Relaxed structures: Im-3m Li(111) on P63/mmc AlTi4N3(0001)

7 cells of Li(111) on 19 of AlTi4N3(0001), with [2-31] along [7-810]; the film is strained by −0.1% and −0.1% in the plane and +0.2% along its normal. The learned potential PET-MAD placed the film on the substrate, for up to three pairs of terminations. DFT then relaxed up to 6 Å on each side of the interface, with the rest of the substrate held and the rest of the film rigid, and the same atoms of each slab alone.

The interface (Al19Li84N57Ti76), relaxed in r2SCAN+rVV10:
236
Lattice="-1.4892 -12.8972 0 10.4247 -7.7383 0 0 0 35.84" pbc="T T F"
Al 5.953 -17.201 6.852
Al 8.931 -17.201 6.852
Al 1.485 -14.622 6.852
Al 4.464 -14.621 6.852
Al 7.442 -14.621 6.852
Al -0.004 -12.042 6.852
Al 2.975 -12.042 6.852
Al 5.953 -12.042 6.852
Al 8.931 -12.042 6.852
Al 1.485 -9.463 6.852
Al 4.464 -9.463 6.852
Al 7.442 -9.463 6.852
Al -0.004 -6.883 6.852
Al 2.974 -6.883 6.852
Al 5.953 -6.883 6.852
Al 8.931 -6.883 6.852
Al 1.485 -4.304 6.852
Al 4.464 -4.304 6.852
Al -0.004 -1.724 6.852
Ti 7.442 -18.058 9.073
Ti 2.974 -15.478 9.073
Ti 5.953 -15.478 9.073
Ti 8.931 -15.478 9.073
Ti 1.485 -12.899 9.073
Ti 4.463 -12.899 9.073
Ti 7.442 -12.899 9.073
Ti -0.004 -10.319 9.073
Ti 2.974 -10.319 9.073
Ti 5.953 -10.319 9.073
Ti 8.931 -10.319 9.073
Ti 1.485 -7.74 9.073
Ti 4.463 -7.74 9.073
Ti 7.442 -7.74 9.073
Ti 10.42 -7.74 9.073
Ti -0.004 -5.16 9.073
Ti 2.974 -5.16 9.073
Ti 5.953 -5.16 9.073
Ti 1.485 -2.581 9.073
N 8.932 -18.917 10.226
N 4.464 -16.337 10.226
N 7.443 -16.337 10.226
N -0.004 -13.758 10.226
N 2.975 -13.758 10.226
N 5.953 -13.758 10.226
N 8.932 -13.758 10.226
N 1.486 -11.178 10.226
N 4.464 -11.178 10.226
N 7.443 -11.178 10.226
N -0.004 -8.599 10.226
N 2.975 -8.599 10.226
N 5.953 -8.599 10.226
N 8.932 -8.599 10.226
N 1.486 -6.019 10.226
N 4.464 -6.019 10.226
N 7.443 -6.019 10.226
N -0.004 -3.44 10.226
N 2.975 -3.44 10.226
Ti 5.95 -17.197 11.421
Ti 8.929 -17.197 11.421
Ti 1.482 -14.618 11.421
Ti 4.461 -14.618 11.421
Ti 7.439 -14.618 11.421
Ti -0.007 -12.038 11.421
Ti 2.972 -12.038 11.421
Ti 5.95 -12.038 11.421
Ti 8.929 -12.038 11.421
Ti 1.482 -9.459 11.421
Ti 4.461 -9.459 11.421
Ti 7.439 -9.459 11.421
Ti -0.007 -6.88 11.421
Ti 2.972 -6.88 11.421
Ti 5.95 -6.88 11.421
Ti 8.929 -6.88 11.421
Ti 1.482 -4.3 11.421
Ti 4.461 -4.3 11.421
Ti -0.007 -1.721 11.421
N 7.44 -18.057 12.666
N 2.97 -15.479 12.667
N 5.949 -15.479 12.666
N 8.928 -15.477 12.667
N 1.481 -12.901 12.668
N 4.459 -12.902 12.667
N 7.438 -12.899 12.668
N -0.007 -10.319 12.667
N 2.969 -10.321 12.665
N 5.95 -10.321 12.665
N 8.928 -10.32 12.667
N 1.481 -7.739 12.666
N 4.459 -7.74 12.665
N 7.44 -7.74 12.664
N 10.418 -7.741 12.668
N -0.009 -5.16 12.668
N 2.969 -5.16 12.666
N 5.949 -5.16 12.666
N 1.48 -2.58 12.669
Ti 8.93 -18.92 13.925
Ti 4.458 -16.339 13.927
Ti 7.438 -16.336 13.925
Ti -0.009 -13.762 13.933
Ti 2.967 -13.762 13.929
Ti 5.95 -13.763 13.929
Ti 8.928 -13.759 13.931
Ti 1.479 -11.181 13.928
Ti 4.458 -11.186 13.922
Ti 7.44 -11.181 13.927
Ti -0.008 -8.601 13.928
Ti 2.968 -8.601 13.923
Ti 5.949 -8.602 13.921
Ti 8.927 -8.603 13.927
Ti 1.476 -6.021 13.927
Ti 4.457 -6.021 13.921
Ti 7.44 -6.02 13.922
Ti -0.01 -3.442 13.933
Ti 2.969 -3.44 13.928
N 5.947 -17.198 15.132
N 8.929 -17.196 15.135
N 1.478 -14.622 15.146
N 4.459 -14.625 15.141
N 7.435 -14.617 15.14
N -0.008 -12.037 15.143
N 2.965 -12.042 15.135
N 5.944 -12.043 15.133
N 8.926 -12.04 15.145
N 1.479 -9.459 15.136
N 4.457 -9.46 15.125
N 7.439 -9.457 15.134
N -0.013 -6.876 15.142
N 2.966 -6.883 15.13
N 5.945 -6.878 15.128
N 8.927 -6.882 15.13
N 1.477 -4.297 15.141
N 4.454 -4.3 15.132
N -0.014 -1.722 15.145
Ti 7.44 -18.059 16.245
Ti 5.948 -10.319 16.243
Ti 2.967 -15.486 16.27
Ti 5.95 -15.49 16.271
Ti 8.923 -15.476 16.262
Ti 1.477 -12.903 16.268
Ti 4.451 -12.908 16.257
Ti 7.428 -12.896 16.266
Ti -0.01 -10.314 16.27
Ti 2.972 -10.32 16.252
Ti 8.915 -10.318 16.273
Ti 1.474 -7.738 16.259
Ti 4.456 -7.74 16.253
Ti 7.428 -7.731 16.254
Ti 10.413 -7.737 16.265
Ti -0.007 -5.157 16.276
Ti 2.966 -5.167 16.253
Ti 5.94 -5.156 16.25
Ti 1.474 -2.579 16.274
Li 1.541 -11.208 18.649
Li 4.55 -11.228 18.607
Li 2.949 -8.528 18.637
Li 7.504 -5.839 18.615
Li 5.997 -13.855 18.73
Li 8.894 -13.678 18.68
Li 5.854 -8.701 18.716
Li 8.842 -8.438 18.654
Li 4.583 -5.964 18.743
Li 2.934 -3.506 18.677
Li 8.893 -18.885 18.762
Li 7.627 -16.28 18.809
Li 3.004 -13.689 18.841
Li -0.032 -3.392 18.771
Li 4.421 -16.25 18.863
Li 0.072 -8.587 18.895
Li 1.581 -5.983 18.892
Li -0.054 -13.724 19.013
Li 7.461 -11.172 18.983
Li 3.22 -10.243 20.747
Li 6.738 -7.143 20.759
Li 6.154 -17.132 21.174
Li 5.202 -12.485 21.172
Li 0.253 -10.948 21.164
Li 8.906 -9.29 21.222
Li 3.881 -7.449 21.204
Li -0.374 -6.101 21.181
Li 3.278 -2.473 21.195
Li 7.256 -14.467 21.628
Li 7.933 -19.345 21.747
Li 0.596 -3.439 21.724
Li 5.943 -9.691 21.844
Li 4.919 -4.824 21.76
Li 2.408 -12.729 21.901
Li 1.282 -8.32 21.879
Li 8.935 -16.591 22.73
Li 8.051 -11.783 22.698
Li 4.406 -15.002 22.791
Li -0.364 -13.564 22.782
Li 2.215 -5.498 22.882
Li 3.27 -10.209 23.347
Li 6.851 -6.893 23.317
Li 6.254 -17.121 24.069
Li 5.19 -12.331 24.069
Li 0.51 -10.857 24.069
Li 8.807 -9.014 24.069
Li 4.127 -7.54 24.069
Li -0.554 -6.066 24.069
Li 3.063 -2.75 24.069
Li 8.171 -19.21 24.941
Li 7.108 -14.42 24.941
Li 2.427 -12.946 24.941
Li 6.044 -9.63 24.941
Li 1.363 -8.156 24.941
Li 4.98 -4.839 24.941
Li 0.3 -3.365 24.941
Li 9.024 -16.507 26.075
Li 4.343 -15.033 26.075
Li -0.337 -13.559 26.075
Li 7.96 -11.716 26.075
Li 3.28 -10.242 26.075
Li 6.896 -6.926 26.075
Li 2.216 -5.452 26.075
Li 6.255 -17.118 27.101
Li 5.191 -12.327 27.101
Li 0.511 -10.853 27.101
Li 8.808 -9.011 27.101
Li 4.127 -7.537 27.101
Li -0.553 -6.063 27.101
Li 3.064 -2.746 27.101
Li 8.175 -19.202 27.76
Li 7.112 -14.412 27.76
Li 2.431 -12.938 27.76
Li 6.048 -9.621 27.76
Li 1.367 -8.148 27.76
Li 4.984 -4.831 27.76
Li 0.304 -3.357 27.76
Li 9.026 -16.496 29.105
Li 4.345 -15.022 29.105
Li -0.335 -13.548 29.105
Li 7.962 -11.706 29.105
Li 3.282 -10.232 29.105
Li 6.898 -6.915 29.105
Li 2.218 -5.441 29.105

The strained slab of Im-3m Li(111) alone (Li84), relaxed in r2SCAN+rVV10:
84
Lattice="-1.4892 -12.8972 0 10.4247 -7.7383 0 0 0 25.6" pbc="T T F"
Li 6.244 -17.09 7.24
Li 8.802 -8.995 7.246
Li -0.557 -6.039 7.248
Li 3.054 -2.727 7.248
Li 5.223 -12.342 7.257
Li 0.45 -10.828 7.25
Li 4.142 -7.469 7.251
Li 8.134 -19.187 8.546
Li 2.416 -12.902 8.519
Li 6.027 -9.611 8.528
Li 1.369 -8.133 8.526
Li 0.293 -3.342 8.548
Li 7.116 -14.422 8.555
Li 4.99 -4.786 8.559
Li 9.032 -16.501 9.218
Li 4.34 -14.987 9.221
Li -0.351 -13.532 9.209
Li 7.956 -11.704 9.2
Li 3.271 -10.212 9.211
Li 6.871 -6.912 9.206
Li 2.224 -5.427 9.202
Li 6.252 -17.101 10.29
Li 5.192 -12.304 10.289
Li 0.51 -10.84 10.289
Li 8.793 -9 10.289
Li 4.121 -7.509 10.29
Li -0.546 -6.048 10.29
Li 3.062 -2.722 10.286
Li 8.165 -19.196 11.363
Li 7.106 -14.382 11.37
Li 2.429 -12.927 11.354
Li 6.024 -9.605 11.357
Li 1.357 -8.139 11.359
Li 4.971 -4.819 11.371
Li 0.292 -3.346 11.368
Li 6.891 -6.905 12.247
Li 9.016 -16.487 12.256
Li 4.346 -15.019 12.254
Li -0.339 -13.548 12.256
Li 7.955 -11.685 12.254
Li 3.277 -10.228 12.26
Li 2.207 -5.435 12.259
Li 6.254 -17.106 13.324
Li 5.19 -12.316 13.324
Li 0.51 -10.842 13.324
Li 8.807 -9 13.324
Li 4.126 -7.526 13.324
Li -0.554 -6.052 13.324
Li 3.063 -2.735 13.324
Li 8.171 -19.196 14.196
Li 7.107 -14.405 14.196
Li 2.427 -12.931 14.196
Li 6.044 -9.615 14.196
Li 1.363 -8.141 14.196
Li 4.98 -4.825 14.196
Li 0.299 -3.351 14.196
Li 9.023 -16.492 15.329
Li 4.343 -15.018 15.329
Li -0.338 -13.544 15.329
Li 7.96 -11.702 15.329
Li 3.279 -10.228 15.329
Li 6.896 -6.911 15.329
Li 2.215 -5.437 15.329
Li 6.255 -17.103 16.356
Li 5.191 -12.313 16.356
Li 0.51 -10.839 16.356
Li 8.808 -8.996 16.356
Li 4.127 -7.522 16.356
Li -0.553 -6.048 16.356
Li 3.063 -2.732 16.356
Li 8.175 -19.188 17.015
Li 7.111 -14.397 17.015
Li 2.431 -12.923 17.015
Li 6.048 -9.607 17.015
Li 1.367 -8.133 17.015
Li 4.984 -4.816 17.015
Li 0.303 -3.342 17.015
Li 9.025 -16.481 18.36
Li 4.345 -15.008 18.36
Li -0.335 -13.534 18.36
Li 7.962 -11.691 18.36
Li 3.281 -10.217 18.36
Li 6.898 -6.901 18.36
Li 2.217 -5.427 18.36

The interface (Al19Li84N57Ti76), relaxed in r2SCAN+rVV10:
236
Lattice="-1.4892 -12.8972 0 10.4247 -7.7383 0 0 0 35.84" pbc="T T F"
Ti 7.448 -18.062 7.032
Ti 2.98 -15.483 7.032
Ti 5.959 -15.483 7.032
Ti 8.937 -15.483 7.032
Ti 1.491 -12.903 7.032
Ti 4.47 -12.903 7.032
Ti 7.448 -12.903 7.032
Ti 0.002 -10.324 7.032
Ti 2.98 -10.324 7.032
Ti 5.959 -10.324 7.032
Ti 8.937 -10.324 7.032
Ti 1.491 -7.744 7.032
Ti 4.47 -7.744 7.032
Ti 7.448 -7.744 7.032
Ti 0.002 -5.165 7.032
Ti 2.98 -5.165 7.032
Ti 5.959 -5.165 7.032
Ti 1.491 -2.586 7.032
Ti 0.002 -0.006 7.032
N 5.958 -17.197 8.166
N 8.937 -17.197 8.166
N 1.49 -14.617 8.166
N 4.469 -14.617 8.166
N 7.448 -14.617 8.166
N 0.001 -12.038 8.166
N 2.98 -12.038 8.166
N 5.958 -12.038 8.166
N 8.937 -12.038 8.166
N 1.49 -9.459 8.166
N 4.469 -9.459 8.166
N 7.447 -9.459 8.166
N 0.001 -6.879 8.166
N 2.98 -6.879 8.166
N 5.958 -6.879 8.166
N 8.937 -6.879 8.166
N 1.49 -4.3 8.166
N 4.469 -4.3 8.166
N 0.001 -1.72 8.166
Ti 8.936 -18.917 9.397
Ti 4.468 -16.337 9.397
Ti 7.447 -16.337 9.397
Ti 0.001 -13.758 9.397
Ti 2.979 -13.758 9.397
Ti 5.957 -13.758 9.397
Ti 8.936 -13.758 9.397
Ti 1.49 -11.179 9.397
Ti 4.468 -11.178 9.397
Ti 7.447 -11.178 9.397
Ti 0 -8.599 9.397
Ti 2.979 -8.599 9.397
Ti 5.957 -8.599 9.397
Ti 8.936 -8.599 9.397
Ti 1.49 -6.02 9.397
Ti 4.468 -6.02 9.397
Ti 7.447 -6.02 9.397
Ti 0.001 -3.44 9.397
Ti 2.979 -3.44 9.397
N 7.45 -18.057 10.635
N 2.983 -15.478 10.635
N 5.961 -15.478 10.635
N 8.94 -15.478 10.635
N -1.485 -12.898 10.635
N 1.494 -12.898 10.635
N 4.472 -12.898 10.635
N 7.45 -12.898 10.635
N 0.004 -10.319 10.635
N 2.983 -10.319 10.635
N 5.961 -10.319 10.635
N 8.94 -10.319 10.635
N 1.494 -7.739 10.635
N 4.472 -7.739 10.635
N 7.45 -7.739 10.635
N 0.004 -5.16 10.635
N 2.983 -5.16 10.635
N 5.961 -5.16 10.635
N 1.493 -2.581 10.635
Ti 5.962 -17.195 11.887
Ti 8.941 -17.195 11.885
Ti 1.494 -14.617 11.885
Ti 4.472 -14.619 11.887
Ti 7.451 -14.615 11.89
Ti 0.003 -12.04 11.885
Ti 2.985 -12.035 11.886
Ti 5.963 -12.037 11.888
Ti 8.938 -12.037 11.888
Ti 1.495 -9.459 11.886
Ti 4.471 -9.457 11.89
Ti 7.451 -9.457 11.89
Ti 0.005 -6.878 11.886
Ti 2.984 -6.877 11.888
Ti 5.963 -6.882 11.888
Ti 8.939 -6.878 11.89
Ti 1.494 -4.301 11.886
Ti 4.471 -4.299 11.887
Ti 0.006 -1.719 11.888
N 8.941 -18.919 13.092
N 4.471 -16.338 13.092
N 7.45 -16.333 13.094
N 0.006 -13.761 13.091
N 2.987 -13.76 13.09
N 5.965 -13.756 13.097
N 8.939 -13.756 13.096
N 1.497 -11.178 13.091
N 4.471 -11.177 13.094
N 7.45 -11.179 13.095
N 0.007 -8.598 13.09
N 2.986 -8.601 13.096
N 5.965 -8.596 13.098
N 8.941 -8.597 13.1
N 1.494 -6.019 13.092
N 4.471 -6.023 13.094
N 7.455 -6.021 13.094
N 0.005 -3.44 13.092
N 2.985 -3.446 13.093
Ti 7.456 -18.051 14.233
Ti 2.982 -15.477 14.237
Ti 5.957 -15.474 14.24
Ti 8.944 -15.473 14.235
Ti -1.476 -12.897 14.242
Ti 1.499 -12.9 14.224
Ti 4.473 -12.893 14.23
Ti 0.007 -10.316 14.227
Ti 2.983 -10.319 14.25
Ti 5.961 -10.315 14.231
Ti 8.939 -10.318 14.235
Ti 1.496 -7.736 14.229
Ti 4.476 -7.739 14.243
Ti 0.006 -5.156 14.234
Ti 2.982 -5.165 14.242
Ti 5.962 -5.161 14.223
Ti 1.499 -2.583 14.23
Ti 7.454 -12.892 14.25
Ti 7.455 -7.732 14.253
Al 5.93 -17.225 16.447
Al 8.961 -17.195 16.461
Al 1.459 -14.614 16.479
Al 4.436 -14.582 16.474
Al 7.452 -14.638 16.48
Al 2.984 -12.076 16.481
Al 0.085 -12.025 16.455
Al 5.93 -12.012 16.477
Al 8.967 -12.024 16.501
Al 4.502 -9.461 16.488
Al 7.442 -9.48 16.484
Al 1.454 -9.428 16.468
Al 0.039 -6.863 16.468
Al 2.982 -6.93 16.496
Al 5.944 -6.858 16.505
Al 8.991 -6.847 16.486
Al 1.507 -4.317 16.481
Al 4.502 -4.306 16.462
Al 0.008 -1.77 16.458
Li 5.883 -15.505 18.54
Li -1.371 -12.954 18.521
Li 2.916 -10.286 18.55
Li 7.403 -17.874 18.634
Li 2.904 -15.474 18.644
Li 9.011 -15.439 18.593
Li 7.392 -12.877 18.583
Li 7.536 -7.734 18.596
Li 3.093 -5.167 18.624
Li -0.028 -10.395 18.688
Li 8.987 -10.217 18.722
Li 4.479 -7.754 18.722
Li 1.462 -2.705 18.72
Li 1.553 -12.922 18.845
Li 4.482 -12.906 18.781
Li -0.028 -5.165 18.78
Li 5.992 -10.274 18.929
Li 1.471 -7.801 18.882
Li 5.962 -5.123 18.863
Li 8.025 -19.538 20.57
Li 7.329 -14.759 20.587
Li 4.424 -15.23 21.014
Li 8.379 -11.901 21.003
Li 3.491 -10.686 21.049
Li 2.047 -5.657 21.023
Li 1.107 -1.101 21.028
Li 9.258 -16.899 21.058
Li 6.591 -7.199 21.051
Li 3.149 -3.058 21.497
Li 0.618 -11.329 21.573
Li 3.881 -7.838 21.596
Li 6.341 -17.38 21.691
Li 5.585 -12.617 21.655
Li 8.741 -9.157 21.704
Li -0.517 -6.454 21.791
Li 2.597 -13.277 22.603
Li 4.958 -5.116 22.6
Li 6.038 -9.863 22.663
Li 1.393 -8.565 22.705
Li 0.404 -3.622 22.741
Li 8.308 -19.484 23.167
Li 7.175 -14.726 23.199
Li 9.099 -16.801 23.931
Li 4.418 -15.327 23.931
Li 8.035 -12.01 23.931
Li 3.355 -10.536 23.931
Li 6.971 -7.22 23.931
Li 2.291 -5.746 23.931
Li 1.227 -0.956 23.931
Li 6.335 -17.416 24.803
Li 5.272 -12.626 24.803
Li 0.591 -11.152 24.803
Li 8.889 -9.309 24.803
Li 4.208 -7.835 24.803
Li -0.472 -6.361 24.803
Li 3.144 -3.045 24.803
Li 8.252 -19.503 25.936
Li 7.188 -14.712 25.936
Li 2.507 -13.238 25.936
Li 6.124 -9.922 25.936
Li 1.444 -8.448 25.936
Li 5.06 -5.132 25.936
Li 0.38 -3.658 25.936
Li 9.1 -16.797 26.963
Li 4.419 -15.323 26.963
Li 8.036 -12.007 26.963
Li 3.355 -10.533 26.963
Li 6.972 -7.216 26.963
Li 2.291 -5.743 26.963
Li 1.228 -0.952 26.963
Li 6.339 -17.408 27.622
Li 5.276 -12.617 27.622
Li 0.595 -11.143 27.622
Li 8.892 -9.301 27.622
Li 4.212 -7.827 27.622
Li -0.469 -6.353 27.622
Li 3.148 -3.037 27.622
Li 8.254 -19.492 28.966
Li 7.19 -14.702 28.966
Li 2.509 -13.228 28.966
Li 6.126 -9.911 28.966
Li 1.446 -8.437 28.966
Li 5.062 -5.121 28.966
Li 0.382 -3.647 28.966
